Relaxed structures: P63/mcm Sc5Si3(0001) on P63/mmc V2AlC(0001)

1 cell of Sc5Si3(0001) on 7 of V2AlC(0001), with [11-20] along [5-4-10]; the film is strained by −3.3% and −3.3% in the plane and +1.6% along its normal. The learned potential PET-MAD placed the film on the substrate, for up to three pairs of terminations. DFT then relaxed up to 6 Å on each side of the interface, with the rest of the substrate held and the rest of the film rigid, and the same atoms of each slab alone.

The interface (14 Al, 14 C, 20 Sc, 12 Si and 28 V atoms), relaxed in r2SCAN+rVV10:
88
Lattice="-1.4399 7.4818 0 -5.7595 -4.9878 0 0 0 38.4" pbc="T T F"
Al -5.758 -3.321 7.476
Al -4.318 -0.827 7.476
Al -1.438 -0.827 7.476
Al -5.758 1.667 7.476
Al -2.878 1.667 7.476
Al -4.318 4.161 7.476
Al -1.438 4.161 7.476
V -5.759 -1.661 9.68
V -2.879 -1.661 9.68
V -4.319 0.833 9.68
V -1.439 0.833 9.68
V -5.759 3.327 9.68
V -2.879 3.327 9.68
V -1.439 5.821 9.68
C -5.759 -4.984 10.804
C -4.319 -2.49 10.804
C -5.759 0.004 10.804
C -2.88 0.003 10.804
C -4.319 2.497 10.804
C -1.44 2.497 10.804
C -2.88 4.991 10.804
V -5.759 -3.323 11.936
V -4.319 -0.829 11.936
V -1.439 -0.829 11.936
V -5.759 1.665 11.936
V -2.879 1.665 11.936
V -4.319 4.159 11.936
V -1.439 4.159 11.936
Al -5.76 -1.663 14.084
Al -2.88 -1.663 14.084
Al -4.32 0.831 14.084
Al -1.44 0.831 14.084
Al -5.76 3.325 14.084
Al -2.88 3.325 14.084
Al -1.44 5.819 14.084
V -5.751 -3.324 16.222
V -5.759 1.661 16.202
V -2.882 1.652 16.222
V -1.447 4.162 16.222
V -4.277 -0.857 16.26
V -1.482 -0.856 16.261
V -4.319 4.203 16.26
C -5.752 0 17.315
C -4.323 2.498 17.315
C -1.44 2.493 17.317
C -1.442 7.475 17.315
C -4.304 -2.498 17.43
C -2.89 -0.012 17.431
C -2.884 5.002 17.431
V -5.79 -1.647 18.441
V -4.35 0.845 18.441
V -1.41 0.85 18.443
V -5.755 3.292 18.441
V -2.878 3.29 18.443
V -1.412 5.839 18.441
V -2.88 -1.664 18.8
Si -4.799 -0.571 20.433
Si -0.975 -0.551 20.434
Si -4.307 3.609 20.434
Sc -5.514 -3.103 20.878
Sc -2.808 1.336 20.879
Sc -1.757 4.254 20.878
Sc -5.759 1.66 21.838
Sc -2.881 -1.664 22.103
Si -4.342 -3.507 23.545
Si -3.744 0.522 23.549
Si -1.994 5.472 23.548
Sc -5.803 -1.295 23.651
Sc -1.099 0.682 23.653
Sc -3.178 3.1 23.651
Sc -2.88 -1.667 25.045
Sc -5.76 1.662 25.024
Sc -5.47 -3.095 26.484
Si -4.919 -0.521 26.543
Si -0.87 -0.472 26.544
Sc -2.826 1.291 26.484
Si -4.293 3.48 26.548
Sc -1.786 4.288 26.479
Sc -2.88 -1.662 28.026
Sc -5.76 1.657 28.027
Sc -5.809 -1.29 29.306
Sc -1.093 0.685 29.304
Sc -3.18 3.096 29.3
Si -4.292 -3.504 29.589
Si -3.768 0.479 29.595
Si -2.025 5.513 29.594
Sc -2.883 -1.662 30.999
Sc -5.769 1.661 30.999

The strained slab of P63/mcm Sc5Si3(0001) alone (20 Sc and 12 Si atoms), relaxed in r2SCAN+rVV10:
32
Lattice="-1.4399 7.4818 0 -5.7595 -4.9878 0 0 0 24" pbc="T T F"
Sc -5.355 -3.143 6.864
Si -4.977 -0.575 6.857
Si -0.887 -0.406 6.853
Sc -2.921 1.205 6.865
Si -4.225 3.449 6.855
Sc -1.812 4.405 6.866
Sc -2.881 -1.671 8.122
Sc -5.764 1.654 8.122
Si -4.332 -3.497 9.697
Sc -5.816 -1.302 9.679
Si -3.74 0.495 9.698
Sc -1.097 0.683 9.681
Sc -3.177 3.085 9.679
Si -2.017 5.468 9.7
Sc -2.884 -1.673 11.177
Sc -5.761 1.655 11.177
Sc -5.473 -3.102 12.61
Sc -2.83 1.285 12.61
Sc -1.789 4.282 12.605
Si -4.922 -0.527 12.669
Si -0.873 -0.478 12.67
Si -4.296 3.474 12.674
Sc -2.883 -1.668 14.152
Sc -5.763 1.651 14.153
Sc -5.812 -1.296 15.432
Sc -1.096 0.679 15.43
Sc -3.183 3.09 15.426
Si -4.295 -3.51 15.715
Si -3.771 0.473 15.72
Si -2.028 5.507 15.72
Sc -2.886 -1.669 17.125
Sc -5.772 1.655 17.125

The interface (14 Al, 14 C, 20 Sc, 12 Si and 28 V atoms), relaxed in r2SCAN+rVV10:
88
Lattice="-1.4399 7.4818 0 -5.7595 -4.9878 0 0 0 38.4" pbc="T T F"
Al -5.758 -3.321 7.293
Al -4.318 -0.827 7.293
Al -1.438 -0.827 7.293
Al -5.758 1.667 7.293
Al -2.878 1.667 7.293
Al -4.318 4.161 7.293
Al -1.438 4.161 7.293
V -5.759 -1.661 9.497
V -2.879 -1.661 9.497
V -4.319 0.833 9.497
V -1.439 0.833 9.497
V -5.759 3.327 9.497
V -2.879 3.327 9.497
V -1.439 5.821 9.497
C -5.759 -4.984 10.62
C -4.319 -2.49 10.62
C -5.759 0.004 10.62
C -2.88 0.003 10.62
C -4.319 2.497 10.62
C -1.44 2.497 10.62
C -2.88 4.991 10.62
V -5.759 -3.323 11.753
V -4.319 -0.829 11.753
V -1.439 -0.829 11.753
V -5.759 1.665 11.753
V -2.879 1.665 11.753
V -4.319 4.159 11.753
V -1.439 4.159 11.753
Al -5.76 -1.663 13.901
Al -2.88 -1.663 13.901
Al -4.32 0.831 13.901
Al -1.44 0.831 13.901
Al -5.76 3.325 13.901
Al -2.88 3.325 13.901
Al -1.44 5.819 13.901
V -5.759 1.662 16.017
V -5.768 -3.303 16.057
V -4.292 -0.845 16.055
V -1.464 -0.848 16.056
V -2.854 1.658 16.058
V -1.455 4.136 16.058
V -4.32 4.185 16.055
C -5.748 -4.971 17.136
C -5.778 0.001 17.136
C -4.31 2.476 17.136
C -4.318 -2.457 17.215
C -2.846 -0.019 17.217
C -1.439 2.494 17.218
C -2.912 4.969 17.216
V -4.315 0.767 18.223
V -5.704 3.362 18.223
V -1.498 5.85 18.223
V -5.783 -1.61 18.332
V -1.381 0.828 18.334
V -2.912 3.278 18.333
V -2.879 -1.663 18.5
Sc -5.758 1.662 20.1
Si -4.638 -0.689 20.379
Si -1.154 -0.629 20.382
Si -4.284 3.808 20.377
Sc -5.506 -3.16 20.905
Sc -2.861 1.358 20.906
Sc -1.71 4.288 20.904
Sc -2.88 -1.666 22.276
Sc -5.761 1.654 22.472
Si -4.343 -3.467 23.839
Si -3.708 0.499 23.844
Si -2.03 5.448 23.844
Sc -5.82 -1.295 23.904
Sc -1.088 0.69 23.9
Sc -3.175 3.083 23.9
Sc -2.881 -1.669 25.333
Sc -5.759 1.657 25.333
Sc -5.464 -3.095 26.757
Si -4.935 -0.512 26.796
Si -0.853 -0.465 26.794
Sc -2.826 1.284 26.752
Si -4.294 3.458 26.799
Sc -1.793 4.294 26.756
Sc -2.878 -1.663 28.207
Sc -5.762 1.653 28.368
Sc -1.057 0.656 29.546
Sc -3.22 3.071 29.539
Sc -5.806 -1.25 29.551
Si -4.319 -3.421 29.75
Si -3.68 0.455 29.77
Si -2.084 5.445 29.766
Sc -2.888 -1.669 31.142

The strained slab of P63/mcm Sc5Si3(0001) alone (20 Sc and 12 Si atoms), relaxed in r2SCAN+rVV10:
32
Lattice="-1.4399 7.4818 0 -5.7595 -4.9878 0 0 0 25.6" pbc="T T F"
Sc -5.761 1.657 6.959
Si -4.949 -0.487 8.293
Si -0.816 -0.468 8.308
Si -4.306 3.427 8.298
Sc -5.403 -3.097 8.574
Sc -2.851 1.232 8.573
Sc -1.817 4.335 8.579
Sc -2.879 -1.67 9.745
Sc -5.753 1.653 9.885
Si -4.332 -3.477 11.309
Si -3.713 0.493 11.312
Si -2.026 5.454 11.31
Sc -5.809 -1.295 11.365
Sc -1.085 0.68 11.359
Sc -3.179 3.084 11.363
Sc -2.878 -1.672 12.806
Sc -5.756 1.654 12.807
Sc -5.461 -3.099 14.23
Sc -2.824 1.281 14.225
Sc -1.79 4.291 14.229
Si -4.932 -0.516 14.269
Si -0.85 -0.468 14.267
Si -4.292 3.454 14.272
Sc -2.875 -1.667 15.68
Sc -5.759 1.65 15.842
Sc -5.803 -1.254 17.025
Sc -1.054 0.652 17.019
Sc -3.217 3.067 17.012
Si -4.316 -3.424 17.224
Si -3.677 0.451 17.243
Si -2.081 5.442 17.239
Sc -2.885 -1.673 18.616

The interface (14 Al, 14 C, 20 Sc, 12 Si and 28 V atoms), relaxed in r2SCAN+rVV10:
88
Lattice="-1.4399 7.4818 0 -5.7595 -4.9878 0 0 0 36" pbc="T T F"
Al -5.758 -3.321 6.509
Al -4.318 -0.827 6.509
Al -1.438 -0.827 6.509
Al -5.758 1.667 6.509
Al -2.878 1.667 6.509
Al -4.318 4.161 6.509
Al -1.438 4.161 6.509
V -5.759 -1.661 8.713
V -2.879 -1.661 8.713
V -4.319 0.833 8.713
V -1.439 0.833 8.713
V -5.759 3.327 8.713
V -2.879 3.327 8.713
V -1.439 5.821 8.713
C -5.759 -4.984 9.837
C -4.319 -2.49 9.837
C -5.759 0.004 9.837
C -2.88 0.003 9.837
C -4.319 2.497 9.837
C -1.44 2.497 9.837
C -2.88 4.991 9.837
V -5.759 -3.323 10.969
V -4.319 -0.829 10.969
V -1.439 -0.829 10.969
V -5.759 1.665 10.969
V -2.879 1.665 10.969
V -4.319 4.159 10.969
V -1.439 4.159 10.969
Al -5.76 -1.663 13.117
Al -2.88 -1.663 13.117
Al -4.32 0.831 13.117
Al -1.44 0.831 13.117
Al -5.76 3.325 13.117
Al -2.88 3.325 13.117
Al -1.44 5.819 13.117
V -4.329 -0.819 15.248
V -1.432 -0.805 15.222
V -5.795 -3.31 15.299
V -5.735 1.67 15.278
V -2.861 1.703 15.313
V -4.333 4.124 15.251
V -1.429 4.106 15.285
C -2.905 4.951 16.32
C -5.748 -4.979 16.391
C -4.367 -2.498 16.384
C -5.742 -0.001 16.391
C -2.86 0.045 16.363
C -4.306 2.482 16.452
C -1.438 2.502 16.529
V -2.916 -1.645 17.316
V -1.501 5.784 17.362
V -5.737 3.353 17.515
V -5.744 -1.601 17.625
V -4.285 0.782 17.555
V -1.407 0.806 17.585
V -2.899 3.353 17.651
Sc -2.227 -1.539 19.392
Sc -6.18 1.552 19.489
Si -4.729 -0.624 19.916
Si -4.323 3.399 19.957
Sc -5.458 -3.201 20.323
Sc -2.798 1.207 20.525
Sc -1.733 4.145 20.738
Si -0.818 -0.59 21.333
Sc -3.115 -1.742 22.089
Sc -5.442 1.753 22.134
Si -1.987 5.524 23.411
Si -4.29 -3.501 23.727
Si -3.682 0.483 23.681
Sc -1.062 0.744 23.678
Sc -5.792 -1.276 23.754
Sc -3.119 3.116 23.76
Sc -2.838 -1.675 25.146
Sc -5.719 1.654 25.145
Sc -5.428 -3.105 26.59
Si -4.875 -0.528 26.611
Si -0.829 -0.484 26.618
Sc -2.788 1.281 26.593
Si -4.254 3.472 26.621
Sc -1.746 4.283 26.59
Sc -2.84 -1.671 28.141
Sc -5.718 1.648 28.142
Si -4.402 -3.461 29.347
Sc -5.678 -1.222 29.438
Si -3.604 0.572 29.362
Sc -1.028 0.555 29.447
Sc -3.253 3.125 29.444
Si -1.951 5.347 29.353

The strained slab of P63/mcm Sc5Si3(0001) alone (20 Sc and 12 Si atoms), relaxed in r2SCAN+rVV10:
32
Lattice="-1.4399 7.4818 0 -5.7595 -4.9878 0 0 0 24" pbc="T T F"
Sc -2.86 -1.926 6.845
Sc -5.723 1.398 6.845
Si -4.872 -0.767 8.197
Si -4.284 3.226 8.19
Si -2.275 6.724 8.177
Sc -5.385 -3.377 8.57
Sc -2.839 0.993 8.573
Sc -1.768 4.086 8.573
Sc -2.845 -1.928 9.803
Sc -5.733 1.401 9.803
Si -3.7 0.247 11.304
Si -5.749 3.733 11.305
Si -1.982 5.203 11.309
Sc -5.782 -1.556 11.38
Sc -1.064 0.429 11.386
Sc -3.144 2.83 11.383
Sc -2.849 -1.928 12.818
Sc -5.73 1.401 12.818
Sc -5.439 -3.358 14.262
Si -4.887 -0.781 14.284
Sc -2.8 1.029 14.265
Si -4.266 3.219 14.293
Sc -1.758 4.03 14.262
Si -2.28 6.745 14.29
Sc -2.851 -1.923 15.813
Sc -5.729 1.395 15.814
Si -4.414 -3.714 17.019
Si -3.616 0.319 17.034
Si -1.963 5.095 17.025
Sc -5.689 -1.475 17.11
Sc -1.039 0.302 17.119
Sc -3.265 2.872 17.116
